Relaxed crystal structures

Ca3Co(SeO3)4 (I41/a), relaxed in r2SCAN+U:
{"group": "I4_1/a", "origin": 2, "cell": {"a": 7.589, "c": 22.575}, "sites": [["Ca", "4a", 0, 0.25, 0.125], ["Ca", "8e", 0, 0.25, 0.3009], ["Co", "4b", 0, 0.25, 0.625], ["Se", "16f", 0.1689, 0.0703, 0.4414], ["O", "16f", 0.0825, 0.446, 0.8752], ["O", "16f", 0.0991, 0.0599, 0.6746], ["O", "16f", 0.1283, 0.3948, 0.0306]]}

LiCa6Co(SeO3)8 (I-4), relaxed in r2SCAN+U:
{"group": "I-4", "cell": {"a": 7.533, "c": 22.54}, "sites": [["Ca", "2a", 0, 0, 0], ["Ca", "2d", 0, 0.5, 0.75], ["Ca", "4e", 0, 0, 0.1784], ["Ca", "4f", 0, 0.5, 0.5773], ["Co", "2b", 0, 0, 0.5], ["Li", "2c", 0, 0.5, 0.25], ["Se", "8g", 0.163, 0.8113, 0.3144], ["Se", "8g", 0.833, 0.6737, 0.431], ["O", "8g", 0.0928, 0.2004, 0.7526], ["O", "8g", 0.9273, 0.3101, 1.003], ["O", "8g", 0.0992, 0.8247, 0.5478], ["O", "8g", 0.908, 0.6919, 0.1979], ["O", "8g", 0.1236, 0.1582, 0.9067], ["O", "8g", 0.8612, 0.3628, 0.8463]]}

Ca6CoFe(SeO3)8 (I-4), relaxed in r2SCAN+U:
{"group": "I-4", "cell": {"a": 7.584, "c": 22.609}, "sites": [["Ca", "2a", 0, 0, 0], ["Ca", "2d", 0, 0.5, 0.75], ["Ca", "4e", 0, 0, 0.1756], ["Ca", "4f", 0, 0.5, 0.5737], ["Co", "2b", 0, 0, 0.5], ["Fe", "2c", 0, 0.5, 0.25], ["Se", "8g", 0.1684, 0.8227, 0.3172], ["Se", "8g", 0.8301, 0.6802, 0.4332], ["O", "8g", 0.0869, 0.1951, 0.7506], ["O", "8g", 0.918, 0.3041, 1.0004], ["O", "8g", 0.0986, 0.8098, 0.5496], ["O", "8g", 0.9006, 0.6872, 0.1969], ["O", "8g", 0.1264, 0.1467, 0.9056], ["O", "8g", 0.872, 0.3592, 0.8442]]}

Tl2Ca11Co3(SeO3)16 (C2), relaxed in r2SCAN+U:
{"group": "C2", "cell": {"a": 10.808, "b": 22.832, "c": 10.864, "beta": 89.44}, "sites": [["Tl", "2a", 0, 0.4995, 0], ["Tl", "2b", 0, 0.6829, 0.5], ["Co", "2b", 0, -0.0099, 0.5], ["Co", "4c", 0.7493, 0.2518, 0.237], ["Ca", "2a", 0, -0.0008, 0], ["Ca", "2b", 0, 0.5008, 0.5], ["Ca", "2a", 0, 0.1785, 0], ["Ca", "2a", 0, 0.8245, 0], ["Ca", "2b", 0, 0.3246, 0.5], ["Ca", "4c", 0.7569, 0.7435, 0.2438], ["Ca", "4c", 0.7501, 0.5749, 0.2602], ["Ca", "4c", 0.252, 0.4241, 0.259], ["Se", "4c", 0.1755, 0.3175, 1.0075], ["Se", "4c", 0.9949, 0.6815, 0.8435], ["Se", "4c", 0.1851, 0.8256, 0.4836], ["Se", "4c", 0.995, 0.1889, 0.3227], ["Se", "4c", 0.0837, 0.4301, 0.7517], ["Se", "4c", 0.7475, 0.5665, 0.912], ["Se", "4c", 0.0774, 0.9352, 0.2486], ["Se", "4c", 0.7585, 0.0631, 0.435], ["O", "4c", 0.947, 0.7492, 0.1308], ["O", "4c", 0.1441, 0.2488, 0.0558], ["O", "4c", 0.9356, 0.2532, 0.644], ["O", "4c", 0.1437, 0.7724, 0.5817], ["O", "4c", 0.8, 0.9969, 0.1081], ["O", "4c", 0.1083, 0.0027, 0.1913], ["O", "4c", 0.8119, 0.5024, 0.6201], ["O", "4c", 0.1067, 0.5001, 0.711], ["O", "4c", 0.1517, 0.5579, 0.9618], ["O", "4c", 0.9569, 0.4381, 0.855], ["O", "4c", 0.1433, 0.037, 0.4527], ["O", "4c", 0.9547, 0.9473, 0.3493], ["O", "4c", 0.0968, 0.2059, 0.8012], ["O", "4c", 0.7929, 0.806, 0.9014], ["O", "4c", 0.1174, 0.6944, 0.263], ["O", "4c", 0.7958, 0.2927, 0.3885], ["O", "4c", 0.9966, 0.9079, 0.13], ["O", "4c", 0.1273, 0.0938, -0.0095], ["O", "4c", 1.0041, 0.4071, 0.6309], ["O", "4c", 0.1473, 0.586, 0.5326], ["O", "4c", 0.7589, 0.8412, 0.129], ["O", "4c", 0.1134, 0.1555, 0.2465], ["O", "4c", 0.7841, 0.3652, 0.5689], ["O", "4c", 0.1144, 0.6553, 0.7577]]}

TlCa5Co2(SeO3)8 (P2/c), relaxed in r2SCAN+U:
{"group": "P2/c", "cell": {"a": 7.633, "b": 22.539, "c": 7.636, "beta": 90.01}, "sites": [["Tl", "2e", 0, 0.1247, 0.25], ["Ca", "2e", 0, 0.3021, 0.25], ["Ca", "2e", 0, 0.9472, 0.25], ["Ca", "2f", 0.5, 0.1989, 0.25], ["Ca", "2f", 0.5, 0.3749, 0.25], ["Ca", "2f", 0.5, 0.5507, 0.25], ["Co", "2e", 0, 0.6249, 0.25], ["Co", "2f", 0.5, 0.8748, 0.25], ["Se", "4g", 0.1701, 0.4416, 0.4302], ["Se", "4g", 0.1878, 0.196, 0.585], ["Se", "4g", 0.321, 0.3094, 0.9188], ["Se", "4g", 0.3369, 0.0551, 0.064], ["O", "4g", 0.0777, 0.1313, 0.5662], ["O", "4g", 0.1008, 0.3262, 0.9405], ["O", "4g", 0.1378, 0.0248, 0.0947], ["O", "4g", 0.1584, 0.225, 0.3841], ["O", "4g", 0.1909, 0.424, 0.6498], ["O", "4g", 0.1966, 0.3753, 0.3312], ["O", "4g", 0.3103, 0.076, 0.8479], ["O", "4g", 0.3154, 0.1201, 0.1722], ["O", "4g", 0.357, 0.2805, 0.1191], ["O", "4g", 0.3717, 0.4697, 0.3958], ["O", "4g", 0.4035, 0.1744, 0.5599], ["O", "4g", 0.4178, 0.376, 0.9472]]}

TlCa5Co2(SeO3)8 (C2), relaxed in r2SCAN+U:
{"group": "C2", "cell": {"a": 10.809, "b": 22.159, "c": 10.847, "beta": 90.11}, "sites": [["Tl", "2a", 0, 0.1757, 0], ["Tl", "2b", 0, 0.4986, 0.5], ["Co", "2a", 0, 0.5091, 0], ["Co", "2b", 0, 0.9923, 0.5], ["Co", "4c", 0.7551, 0.2489, 0.2473], ["Ca", "2b", 0, 0.674, 0.5], ["Ca", "2a", 0, 0.9976, 0], ["Ca", "2a", 0, 0.8225, 0], ["Ca", "2b", 0, 0.327, 0.5], ["Ca", "4c", 0.7572, 0.7488, 0.2586], ["Ca", "4c", 0.7535, 0.5703, 0.2628], ["Ca", "4c", 0.2424, 0.4286, 0.2521], ["Se", "4c", 0.1715, 0.3124, 1.0006], ["Se", "4c", 0.9914, 0.6813, 0.8249], ["Se", "4c", 0.174, 0.8179, 0.4878], ["Se", "4c", 1.0008, 0.1839, 0.3264], ["Se", "4c", 0.0698, 0.4232, 0.7783], ["Se", "4c", 0.7494, 0.5692, 0.9232], ["Se", "4c", 0.0748, 0.934, 0.2523], ["Se", "4c", 0.7731, 0.0758, 0.4262], ["O", "4c", 0.9451, 0.749, 0.1407], ["O", "4c", 0.1433, 0.242, 0.0627], ["O", "4c", 0.9395, 0.2518, 0.6391], ["O", "4c", 0.1354, 0.7513, 0.553], ["O", "4c", 0.8036, 0.9986, 0.0964], ["O", "4c", 0.0965, 0.0044, 0.1969], ["O", "4c", 0.7922, 0.5171, 0.6455], ["O", "4c", 0.1393, 0.4828, 0.7147], ["O", "4c", 0.1462, 0.5606, 0.9585], ["O", "4c", 0.9517, 0.456, 0.8638], ["O", "4c", 0.1421, 0.0426, 0.4557], ["O", "4c", 0.9533, 0.944, 0.3534], ["O", "4c", 0.0958, 0.2002, 0.7998], ["O", "4c", 0.7905, 0.7971, 0.901], ["O", "4c", 0.1116, 0.6993, 0.2919], ["O", "4c", 0.7964, 0.2981, 0.3922], ["O", "4c", -0.0044, 0.9046, 0.1319], ["O", "4c", 0.1266, 0.096, 1.0089], ["O", "4c", 0.978, 0.3955, 0.6657], ["O", "4c", 0.16, 0.6029, 0.518], ["O", "4c", 0.7508, 0.8406, 0.1203], ["O", "4c", 0.1213, 0.1542, 0.2505], ["O", "4c", 0.7568, 0.3473, 0.6044], ["O", "4c", 0.1056, 0.6535, 0.7364]]}

TlCa5Co2(SeO3)8 (C2), relaxed in r2SCAN+U:
{"group": "C2", "cell": {"a": 10.79, "b": 22.392, "c": 10.798, "beta": 90.03}, "sites": [["Tl", "2a", 0, 0.0003, 0], ["Tl", "2b", 0, 0.4996, 0.5], ["Co", "2a", 0, 0.5067, 0], ["Co", "2b", 0, -0.0077, 0.5], ["Co", "4c", 0.7579, 0.2503, 0.247], ["Ca", "2b", 0, 0.674, 0.5], ["Ca", "2a", 0, 0.1787, 0], ["Ca", "2a", 0, 0.8221, 0], ["Ca", "2b", 0, 0.3247, 0.5], ["Ca", "4c", 0.7574, 0.7499, 0.2536], ["Ca", "4c", 0.7585, 0.5729, 0.2631], ["Ca", "4c", 0.2413, 0.4268, 0.256], ["Se", "4c", 0.1792, 0.3178, 1.0026], ["Se", "4c", 0.9861, 0.6818, 0.8248], ["Se", "4c", 0.1726, 0.8164, 0.4885], ["Se", "4c", 1.0044, 0.1835, 0.3239], ["Se", "4c", 0.0696, 0.4237, 0.775], ["Se", "4c", 0.7516, 0.5627, 0.9202], ["Se", "4c", 0.0823, 0.9381, 0.2511], ["Se", "4c", 0.7754, 0.075, 0.4274], ["O", "4c", 0.9472, 0.7479, 0.14], ["O", "4c", 0.1413, 0.2507, 0.063], ["O", "4c", 0.935, 0.2502, 0.6365], ["O", "4c", 0.1364, 0.7502, 0.5538], ["O", "4c", 0.8102, 0.9923, 0.0937], ["O", "4c", 0.0957, 0.0086, 0.1904], ["O", "4c", 0.7877, 0.5162, 0.644], ["O", "4c", 0.1403, 0.4831, 0.7132], ["O", "4c", 0.1498, 0.5548, 0.9558], ["O", "4c", 0.9503, 0.4559, 0.861], ["O", "4c", 0.1408, 0.0422, 0.4525], ["O", "4c", 0.9575, 0.9454, 0.3488], ["O", "4c", 0.0949, 0.2022, 0.7963], ["O", "4c", 0.7935, 0.7988, 0.8978], ["O", "4c", 0.1144, 0.7004, 0.2934], ["O", "4c", 0.7972, 0.2994, 0.3936], ["O", "4c", 1.0149, 0.9077, 0.1256], ["O", "4c", 0.1267, 0.0935, -0.0122], ["O", "4c", 0.9776, 0.3968, 0.6612], ["O", "4c", 0.1614, 0.6023, 0.5184], ["O", "4c", 0.7695, 0.8441, 0.1187], ["O", "4c", 0.1242, 0.1558, 0.241], ["O", "4c", 0.752, 0.3467, 0.6067], ["O", "4c", 0.0999, 0.6526, 0.737]]}

TlCa5Co2(SeO3)8 (C2), relaxed in r2SCAN+U:
{"group": "C2", "cell": {"a": 10.711, "b": 22.907, "c": 10.788, "beta": 89.42}, "sites": [["Tl", "2b", 0, 0.4964, 0.5], ["Tl", "2b", 0, 0.6876, 0.5], ["Co", "2a", 0, 0.4993, 0], ["Co", "2b", 0, 0.991, 0.5], ["Co", "4c", 0.7474, 0.2524, 0.2382], ["Ca", "2a", 0, 1.0002, 0], ["Ca", "2a", 0, 0.1756, 0], ["Ca", "2a", 0, 0.8245, 0], ["Ca", "2b", 0, 0.3257, 0.5], ["Ca", "4c", 0.7556, 0.7433, 0.2434], ["Ca", "4c", 0.7476, 0.5749, 0.2496], ["Ca", "4c", 0.2462, 0.4252, 0.2548], ["Se", "4c", 0.1707, 0.3163, 0.0059], ["Se", "4c", 0.9945, 0.6816, 0.8452], ["Se", "4c", 0.1837, 0.8286, 0.4848], ["Se", "4c", 0.9924, 0.1895, 0.3259], ["Se", "4c", 0.0819, 0.4357, 0.7564], ["Se", "4c", 0.7568, 0.5652, 0.9252], ["Se", "4c", 0.0726, 0.9329, 0.2501], ["Se", "4c", 0.7569, 0.0645, 0.435], ["O", "4c", 0.9474, 0.7494, 0.1306], ["O", "4c", 0.1438, 0.2473, 0.0536], ["O", "4c", 0.9371, 0.2538, 0.643], ["O", "4c", 0.1405, 0.7777, 0.5881], ["O", "4c", 0.8062, 1.0006, 0.1162], ["O", "4c", 0.1097, -0.0007, 0.1921], ["O", "4c", 0.825, 0.5031, 0.612], ["O", "4c", 0.1116, 0.5012, 0.6882], ["O", "4c", 0.1475, 0.5454, 0.953], ["O", "4c", 0.9577, 0.4508, 0.8537], ["O", "4c", 0.1446, 0.0387, 0.4531], ["O", "4c", 0.9499, 0.948, 0.3515], ["O", "4c", 0.0989, 0.2054, 0.8002], ["O", "4c", 0.792, 0.8071, 0.901], ["O", "4c", 0.1174, 0.6937, 0.2635], ["O", "4c", 0.7931, 0.2931, 0.3907], ["O", "4c", 0.9882, 0.9068, 0.1317], ["O", "4c", 0.1368, 0.0932, 1.0089], ["O", "4c", 0.004, 0.407, 0.6366], ["O", "4c", 0.148, 0.5924, 0.5281], ["O", "4c", 0.7497, 0.8412, 0.1303], ["O", "4c", 0.1116, 0.1554, 0.2513], ["O", "4c", 0.7864, 0.3685, 0.5664], ["O", "4c", 0.1162, 0.655, 0.7611]]}
